Relaxed point defects in Si2Ge (Pbam)

Each is one defect in a periodic cell, named by the atoms that it adds and removes. Nearby atoms may have rearranged, and its site needn't be the most stable one. Unless it was free, the lattice is the bulk crystal's, which may come from another functional.

One interstitial Ge atom (Ge25Si48, charge +2), loosely relaxed in r2SCAN+rVV10:
73
Lattice="0 11.1209 0 0 0 11.6709 11.8539 0 0" pbc="T T T"
Si 1.099 0.389 0.01
Ge 5.426 1.071 0.021
Ge 7.341 2.65 0.047
Ge 1.347 2.821 0.032
Ge 11.35 4.42 0
Si 7.04 5.132 0.023
Si 4.832 5.976 0.015
Ge 0.502 6.662 0.02
Ge 10.492 8.24 0.002
Si 9.579 0.146 1.946
Si 2.73 3.218 1.949
Si 10.017 4.19 1.949
Si 9.14 7.862 1.946
Si 3.213 8.776 1.945
Si 2.308 10.909 1.946
Si 4.077 1.333 1.952
Si 8.699 2.286 2.008
Si 3.631 5.35 1.954
Si 8.245 5.727 1.975
Si 1.86 6.894 1.951
Si 7.79 9.748 1.956
Si 1.108 0.385 3.889
Ge 5.436 1.089 3.883
Ge 7.28 2.688 3.893
Ge 1.367 2.818 3.882
Ge 11.376 4.417 3.888
Si 7.017 5.115 3.886
Si 4.841 5.964 3.885
Ge 0.515 6.667 3.891
Ge 10.502 8.242 3.886
Ge 4.579 8.392 3.882
Ge 6.44 9.967 3.892
Si 10.782 10.67 3.889
Si 9.578 0.147 5.827
Si 4.075 1.339 5.812
Si 8.697 2.29 5.785
Si 2.724 3.219 5.82
Si 10.022 4.191 5.82
Si 3.625 5.351 5.818
Si 8.252 5.73 5.799
Si 1.86 6.896 5.837
Si 9.146 7.865 5.833
Si 3.218 8.777 5.82
Si 7.789 9.747 5.829
Si 2.31 10.909 5.832
Ge 5.431 1.073 7.748
Ge 7.352 2.651 7.744
Ge 1.344 2.82 7.739
Si 7.046 5.139 7.75
Si 1.098 0.389 7.765
Ge 11.351 4.419 7.774
Si 4.831 5.97 7.753
Ge 0.502 6.666 7.769
Ge 10.493 8.244 7.78
Ge 4.571 8.415 7.772
Ge 6.467 9.952 7.788
Si 10.767 10.677 7.777
Si 9.578 0.145 9.724
Si 4.073 1.339 9.717
Si 8.686 2.284 9.734
Si 2.637 3.228 9.72
Ge 5.598 3.634 9.723
Si 10.015 4.183 9.722
Si 3.577 5.391 9.721
Si 8.237 5.717 9.723
Si 1.804 6.958 9.731
Si 9.146 7.853 9.726
Si 3.226 8.798 9.718
Si 7.801 9.737 9.729
Si 2.27 10.919 9.722
Ge 4.57 8.413 11.666
Ge 6.465 9.952 11.668
Si 10.771 10.673 11.669

One interstitial Ge atom (Ge25Si48, charge -2), loosely relaxed in r2SCAN+rVV10:
73
Lattice="0 11.1209 0 0 0 11.6709 11.8539 0 0" pbc="T T T"
Ge 5.413 1.106 0.008
Ge 7.276 2.701 0.035
Ge 11.332 4.458 0.001
Si 7 5.133 0.013
Si 4.817 5.973 0.029
Ge 0.517 6.69 0.003
Ge 10.479 8.236 0.005
Ge 6.433 9.982 0.004
Si 10.764 10.658 0.03
Si 4.049 1.358 1.933
Si 2.685 3.24 1.9
Si 9.996 4.205 1.945
Si 8.217 5.733 1.947
Si 9.134 7.862 1.941
Si 3.204 8.799 1.93
Si 7.806 9.762 1.932
Si 2.275 10.928 1.932
Si 9.577 0.176 1.958
Si 8.652 2.308 1.972
Si 3.598 5.364 1.953
Si 1.848 6.916 1.955
Ge 1.346 2.85 3.847
Ge 4.604 8.403 3.838
Si 1.079 0.41 3.874
Ge 5.425 1.123 3.868
Ge 7.301 2.701 3.923
Ge 11.33 4.43 3.895
Si 7.01 5.133 3.884
Si 4.831 5.969 3.871
Ge 0.495 6.681 3.896
Ge 10.477 8.266 3.899
Ge 6.454 10 3.863
Si 10.751 10.699 3.901
Si 9.554 0.177 5.84
Si 4.065 1.344 5.802
Si 2.754 3.253 5.754
Si 9.991 4.227 5.841
Si 3.639 5.388 5.824
Si 8.215 5.765 5.815
Si 1.878 6.932 5.823
Si 9.127 7.878 5.844
Si 3.235 8.807 5.77
Si 7.782 9.769 5.824
Si 2.291 10.923 5.802
Si 8.665 2.32 5.894
Ge 1.461 2.949 7.728
Ge 4.559 8.427 7.747
Si 1.112 0.37 7.771
Ge 5.396 1.126 7.762
Ge 7.236 2.733 7.789
Ge 11.366 4.536 7.753
Si 7.017 5.177 7.774
Si 4.822 5.996 7.777
Ge 0.536 6.758 7.77
Ge 10.488 8.292 7.784
Ge 6.441 10.005 7.771
Si 10.743 10.731 7.783
Ge 11.037 1.987 8.714
Si 4.067 1.352 9.727
Si 8.587 2.323 9.718
Si 2.747 3.259 9.722
Si 9.993 4.226 9.725
Si 3.644 5.391 9.732
Si 8.191 5.755 9.748
Si 1.869 6.926 9.722
Si 9.128 7.869 9.714
Si 3.218 8.803 9.713
Si 7.773 9.748 9.733
Si 2.293 10.924 9.719
Si 9.554 0.153 9.791
Si 1.072 0.409 11.647
Ge 1.32 2.841 11.609
Ge 4.57 8.407 11.661

One interstitial Ge atom (Ge25Si48, charge -4), loosely relaxed in r2SCAN+rVV10:
73
Lattice="0 11.1209 0 0 0 11.6709 11.8539 0 0" pbc="T T T"
Ge 7.256 2.712 0.011
Ge 11.312 4.431 0.005
Ge 0.514 6.685 0.009
Ge 10.474 8.245 0.027
Ge 6.485 9.892 0.032
Si 10.765 10.67 0.017
Si 4.064 1.297 1.921
Si 2.727 3.197 1.91
Si 3.649 5.325 1.941
Si 1.895 6.883 1.941
Si 3.229 8.775 1.93
Si 9.577 0.176 1.964
Si 8.664 2.302 1.969
Si 9.967 4.205 1.956
Si 8.198 5.746 1.958
Si 9.152 7.846 1.996
Si 7.823 9.733 1.984
Si 2.285 10.895 1.952
Si 1.099 0.405 3.883
Ge 5.395 1.113 3.878
Ge 7.286 2.696 3.895
Ge 1.364 2.825 3.856
Ge 11.352 4.426 3.873
Si 7.03 5.136 3.887
Si 4.825 5.925 3.901
Ge 0.575 6.646 3.901
Ge 10.578 8.257 3.891
Ge 4.583 8.384 3.889
Ge 6.45 10 3.912
Si 10.79 10.685 3.892
Si 9.61 0.186 5.829
Si 4.059 1.314 5.83
Si 8.667 2.299 5.814
Si 2.709 3.207 5.83
Si 9.964 4.224 5.79
Si 8.202 5.775 5.811
Si 9.163 7.873 5.764
Si 3.218 8.78 5.841
Si 7.84 9.762 5.832
Si 2.284 10.899 5.829
Si 3.652 5.321 5.862
Si 1.9 6.876 5.859
Ge 11.304 4.424 7.747
Ge 10.504 8.267 7.729
Ge 4.611 8.356 7.746
Si 1.122 0.377 7.803
Ge 5.447 1.072 7.753
Ge 7.319 2.69 7.77
Ge 1.313 2.826 7.757
Si 7.03 5.11 7.801
Si 4.829 5.892 7.832
Ge 0.513 6.675 7.788
Ge 6.475 9.957 7.772
Si 10.786 10.689 7.788
Si 9.587 0.18 9.739
Si 4.144 1.441 9.712
Si 8.643 2.302 9.744
Si 2.648 3.217 9.706
Ge 5.529 3.64 9.686
Si 9.976 4.198 9.711
Si 8.217 5.757 9.708
Si 1.847 6.921 9.738
Si 9.179 7.867 9.695
Si 3.234 8.775 9.703
Si 7.821 9.742 9.731
Si 3.604 5.321 9.753
Si 2.369 10.922 9.752
Si 7.017 5.173 11.636
Si 1.1 0.366 11.669
Ge 5.453 1.018 11.669
Ge 1.308 2.812 11.664
Si 4.814 5.937 11.669
Ge 4.594 8.358 11.666

One interstitial Si atom (Ge24Si49, charge +2), relaxed in r2SCAN+rVV10:
73
Lattice="0 11.1209 0 0 0 11.6709 11.8539 0 0" pbc="T T T"
Si 1.078 0.382 0.007
Ge 5.448 1.12 0.011
Ge 7.3 2.703 0.02
Si 7.029 5.127 0.001
Si 4.852 5.978 0.012
Ge 0.496 6.681 0.01
Ge 10.477 8.25 0.004
Ge 6.435 9.984 0.007
Ge 1.283 2.812 0.075
Si 9.563 0.174 1.944
Si 4.062 1.342 1.932
Si 2.73 3.236 1.949
Si 9.979 4.208 1.936
Si 3.623 5.373 1.941
Si 8.21 5.748 1.947
Si 1.849 6.908 1.949
Si 9.122 7.873 1.946
Si 3.206 8.788 1.932
Si 7.782 9.764 1.948
Si 2.295 10.918 1.943
Si 8.658 2.306 1.957
Ge 1.288 2.82 3.818
Si 1.08 0.389 3.88
Ge 5.444 1.116 3.855
Ge 7.293 2.702 3.889
Ge 11.321 4.446 3.88
Si 7.022 5.13 3.888
Si 4.842 5.983 3.867
Ge 0.496 6.679 3.886
Ge 10.482 8.256 3.885
Ge 4.571 8.413 3.872
Ge 6.436 9.985 3.89
Si 10.75 10.682 3.889
Si 9.559 0.171 5.834
Si 4.078 1.327 5.792
Si 8.645 2.297 5.828
Si 2.674 3.238 5.755
Si 9.993 4.189 5.832
Si 3.598 5.398 5.78
Si 8.218 5.734 5.831
Si 1.822 6.937 5.831
Si 9.145 7.859 5.836
Si 3.209 8.801 5.807
Si 7.795 9.744 5.818
Si 2.281 10.931 5.83
Si 1.092 0.391 7.779
Ge 5.47 1.008 7.765
Ge 7.307 2.685 7.79
Ge 1.326 2.841 7.787
Si 4.175 3.342 7.774
Ge 11.333 4.476 7.771
Si 7.02 5.133 7.779
Si 4.814 5.962 7.775
Ge 0.501 6.705 7.783
Ge 10.485 8.266 7.781
Ge 4.532 8.403 7.769
Ge 6.481 9.866 7.781
Si 10.752 10.698 7.778
Si 9.556 0.165 9.723
Si 4.081 1.327 9.742
Si 9.995 4.183 9.712
Si 8.22 5.729 9.724
Si 1.824 6.932 9.736
Si 9.141 7.856 9.723
Si 3.211 8.797 9.729
Si 7.79 9.739 9.749
Si 2.281 10.928 9.729
Si 8.646 2.293 9.751
Si 2.67 3.229 9.81
Si 3.598 5.389 9.766
Ge 11.319 4.446 11.668
Ge 4.574 8.408 11.667
Si 10.746 10.677 11.667

One interstitial Si atom (Ge24Si49, charge -2), loosely relaxed in r2SCAN+rVV10:
73
Lattice="0 11.1209 0 0 0 11.6709 11.8539 0 0" pbc="T T T"
Ge 5.418 1.106 0.007
Ge 7.292 2.694 0.013
Ge 11.335 4.449 -0.001
Si 4.822 5.967 0.02
Ge 0.518 6.682 0
Ge 10.483 8.234 0
Ge 6.434 9.979 0.002
Si 10.773 10.653 0.037
Si 4.054 1.356 1.935
Si 2.691 3.238 1.913
Si 9.995 4.203 1.943
Si 8.215 5.734 1.941
Si 9.134 7.863 1.938
Si 3.202 8.793 1.936
Si 7.804 9.766 1.933
Si 2.282 10.925 1.941
Si 9.578 0.175 1.956
Si 8.651 2.306 1.963
Si 3.608 5.362 1.951
Si 1.849 6.91 1.953
Ge 4.597 8.402 3.847
Si 1.082 0.407 3.881
Ge 5.423 1.125 3.872
Ge 7.297 2.704 3.913
Ge 1.348 2.847 3.862
Ge 11.331 4.427 3.893
Si 7.008 5.135 3.88
Si 4.826 5.965 3.876
Ge 0.497 6.678 3.895
Ge 10.479 8.265 3.896
Ge 6.449 10.001 3.865
Si 10.751 10.699 3.899
Si 9.542 0.181 5.827
Si 4.058 1.341 5.807
Si 2.736 3.248 5.785
Si 9.988 4.224 5.838
Si 3.635 5.382 5.829
Si 8.216 5.77 5.812
Si 1.878 6.933 5.825
Si 9.134 7.882 5.849
Si 3.232 8.808 5.779
Si 7.779 9.767 5.824
Si 2.282 10.922 5.816
Si 8.658 2.323 5.879
Ge 11.37 4.529 7.748
Si 1.102 0.385 7.789
Ge 5.394 1.123 7.763
Ge 7.229 2.737 7.772
Ge 1.412 2.914 7.756
Si 7.022 5.183 7.772
Si 4.824 5.999 7.777
Ge 0.529 6.763 7.765
Ge 10.512 8.334 7.773
Ge 4.559 8.432 7.757
Ge 6.448 10.007 7.78
Si 10.73 10.799 7.785
Si 10.981 1.973 8.7
Si 4.065 1.35 9.728
Si 8.599 2.323 9.683
Si 2.734 3.254 9.727
Si 10.018 4.193 9.71
Si 3.638 5.387 9.728
Si 8.22 5.752 9.735
Si 1.864 6.924 9.716
Si 9.143 7.879 9.698
Si 3.211 8.8 9.719
Si 7.79 9.764 9.741
Si 2.29 10.923 9.728
Si 9.585 0.174 9.796
Ge 1.325 2.836 11.627
Si 1.079 0.405 11.66
Si 7.013 5.13 11.667
Ge 4.566 8.405 11.663

One interstitial Si atom (Ge24Si49, charge -4), loosely relaxed in r2SCAN+rVV10:
73
Lattice="0 11.1209 0 0 0 11.6709 11.8539 0 0" pbc="T T T"
Si 1.082 0.478 0.015
Ge 5.381 1.093 0.018
Ge 7.229 2.712 0.023
Ge 11.373 4.38 0.011
Si 6.978 5.16 0.004
Si 4.785 5.973 0.032
Ge 6.433 9.977 0.041
Si 10.763 10.73 0.014
Ge 0.494 6.659 0.055
Ge 10.525 8.285 0.071
Si 9.539 0.214 1.947
Si 2.686 3.217 1.856
Si 9.94 4.211 1.924
Si 8.182 5.761 1.944
Si 2.256 10.92 1.946
Si 4.03 1.332 1.965
Si 8.589 2.33 1.975
Si 3.628 5.33 1.977
Si 1.865 6.882 1.984
Si 9.125 7.883 1.972
Si 3.19 8.789 1.956
Si 7.784 9.774 1.989
Ge 1.272 2.831 3.763
Si 1.071 0.408 3.886
Ge 5.377 1.132 3.925
Ge 7.242 2.725 3.928
Ge 11.275 4.436 3.875
Si 7.009 5.156 3.913
Si 4.803 5.95 3.922
Ge 0.497 6.667 3.916
Ge 10.53 8.288 3.891
Ge 4.548 8.39 3.903
Ge 6.416 10 3.929
Si 10.748 10.718 3.881
Si 2.588 3.218 5.729
Si 9.538 0.187 5.838
Si 9.958 4.19 5.84
Si 3.617 5.306 5.837
Si 8.239 5.769 5.832
Si 9.191 7.861 5.826
Si 3.163 8.794 5.841
Si 2.299 10.949 5.834
Si 4.076 1.44 5.896
Si 8.595 2.315 5.868
Si 1.843 6.884 5.863
Si 7.804 9.714 5.851
Si 4.718 3.549 7.25
Ge 1.281 2.813 7.695
Si 1.074 0.372 7.781
Ge 5.494 0.858 7.786
Ge 7.185 2.761 7.796
Ge 11.283 4.423 7.806
Si 7.064 5.264 7.801
Si 4.829 5.913 7.825
Ge 0.507 6.658 7.816
Ge 10.481 8.239 7.826
Ge 4.521 8.336 7.78
Ge 6.492 9.757 7.822
Si 10.743 10.679 7.783
Si 2.97 3.219 9.347
Si 9.538 0.188 9.736
Si 4.087 1.215 9.691
Si 8.593 2.315 9.746
Si 3.162 8.781 9.721
Si 9.957 4.196 9.774
Si 3.614 5.393 9.766
Si 8.236 5.772 9.78
Si 1.825 6.894 9.784
Si 9.172 7.861 9.809
Si 7.807 9.719 9.782
Si 2.235 10.892 9.755
Ge 1.5 2.887 11.45
Ge 4.539 8.403 11.665

Ge in place of one Si atom (Ge25Si47, charge -2), loosely relaxed in r2SCAN+rVV10:
72
Lattice="0 11.1209 0 0 0 11.6709 11.8539 0 0" pbc="T T T"
Ge 7.292 2.694 0.007
Si 6.995 5.134 0.003
Ge 0.476 6.806 0.009
Ge 10.355 8.258 0
Ge 6.436 9.993 0.009
Ge 1.251 10.163 0.021
Si 10.757 10.658 0.001
Si 2.624 3.234 1.834
Si 9.579 0.181 1.937
Si 4.066 1.41 1.933
Si 8.679 2.324 1.947
Si 10.01 4.236 1.898
Si 3.585 5.355 1.933
Si 1.861 6.964 1.948
Si 8.192 5.724 1.959
Si 9.079 7.859 1.974
Si 3.259 8.816 1.994
Si 7.782 9.781 1.965
Si 2.366 10.943 1.994
Si 1.125 0.412 3.893
Ge 5.421 1.137 3.878
Ge 7.322 2.675 3.905
Ge 1.367 2.852 3.86
Ge 11.34 4.432 3.873
Si 7.01 5.096 3.904
Si 4.822 5.922 3.885
Ge 0.516 6.678 3.891
Ge 10.49 8.257 3.888
Ge 4.619 8.352 3.899
Ge 6.433 10.001 3.908
Si 10.787 10.695 3.88
Si 9.6 0.179 5.833
Si 4.078 1.372 5.827
Si 8.677 2.308 5.847
Si 2.697 3.24 5.826
Si 10.003 4.216 5.83
Si 3.62 5.361 5.834
Si 8.211 5.742 5.835
Si 1.857 6.923 5.845
Si 9.128 7.883 5.839
Si 3.241 8.791 5.822
Si 7.801 9.793 5.844
Si 2.316 10.935 5.841
Ge 4.623 8.37 7.749
Si 1.115 0.418 7.795
Ge 5.413 1.138 7.784
Ge 7.309 2.678 7.786
Ge 1.369 2.857 7.792
Ge 11.339 4.435 7.788
Si 7.005 5.101 7.767
Si 4.826 5.937 7.776
Ge 0.518 6.68 7.801
Ge 10.491 8.258 7.788
Ge 6.438 10.014 7.778
Si 10.783 10.697 7.79
Si 9.58 0.186 9.736
Si 4.057 1.41 9.73
Si 8.675 2.327 9.741
Si 3.594 5.367 9.728
Si 8.184 5.728 9.711
Si 1.865 6.971 9.744
Si 9.075 7.861 9.699
Si 3.259 8.823 9.656
Si 7.78 9.786 9.726
Si 2.345 10.945 9.709
Si 2.637 3.248 9.81
Si 10.004 4.242 9.755
Ge 1.148 2.603 11.645
Ge 5.416 1.122 11.665
Ge 11.422 4.516 11.66
Si 4.802 5.976 11.669
Ge 4.553 8.42 11.661

Ge in place of one Si atom (Ge25Si47, charge -4), loosely relaxed in r2SCAN+rVV10:
72
Lattice="0 11.1209 0 0 0 11.6709 11.8539 0 0" pbc="T T T"
Si 7.004 5.083 -0.001
Si 4.794 5.911 0.038
Ge 0.501 6.693 0.008
Ge 10.455 8.26 0.01
Ge 4.592 8.38 0.019
Ge 6.422 10.042 0.042
Si 10.785 10.689 0.009
Si 1.153 0.335 0.076
Ge 5.315 1.161 0.108
Ge 4.929 2.82 1.917
Si 2.622 3.22 1.938
Si 9.992 4.184 1.934
Si 3.492 5.384 1.94
Si 8.2 5.704 1.948
Si 3.182 8.897 1.929
Si 2.555 0.006 1.953
Si 9.583 0.176 1.961
Si 8.637 2.298 1.956
Si 1.845 7.006 1.95
Si 9.093 7.857 1.952
Si 7.797 9.767 1.966
Ge 5.261 1.126 3.728
Si 1.146 0.34 3.829
Ge 4.593 8.384 3.839
Ge 1.32 2.797 3.898
Ge 11.339 4.43 3.891
Si 6.99 5.068 3.885
Si 4.793 5.927 3.852
Ge 0.499 6.696 3.887
Ge 10.445 8.254 3.906
Ge 6.429 10.028 3.886
Si 10.781 10.682 3.905
Ge 7.282 2.632 3.952
Si 4.095 1.361 5.795
Si 2.713 3.218 5.823
Si 9.992 4.233 5.837
Si 3.62 5.354 5.818
Si 8.189 5.747 5.828
Si 1.882 6.921 5.824
Si 3.248 8.796 5.805
Si 7.783 9.794 5.839
Si 2.315 10.93 5.826
Si 9.589 0.176 5.858
Si 8.698 2.312 5.862
Si 9.09 7.889 5.854
Si 1.113 0.38 7.789
Ge 5.392 1.152 7.781
Ge 7.308 2.699 7.792
Ge 1.351 2.831 7.766
Ge 11.368 4.463 7.766
Si 7.023 5.138 7.784
Si 4.818 5.941 7.779
Ge 0.549 6.701 7.779
Ge 10.478 8.239 7.786
Ge 4.594 8.398 7.767
Ge 6.446 10.029 7.801
Si 10.78 10.667 7.793
Si 9.593 0.18 9.734
Si 8.721 2.327 9.7
Si 2.705 3.219 9.723
Si 10.009 4.249 9.693
Si 3.622 5.353 9.733
Si 8.208 5.758 9.735
Si 1.883 6.915 9.742
Si 9.102 7.901 9.724
Si 3.248 8.792 9.726
Si 2.31 10.92 9.747
Si 4.082 1.356 9.752
Si 7.781 9.805 9.761
Ge 7.328 2.656 11.605
Ge 1.322 2.795 11.652
Ge 11.342 4.424 11.655
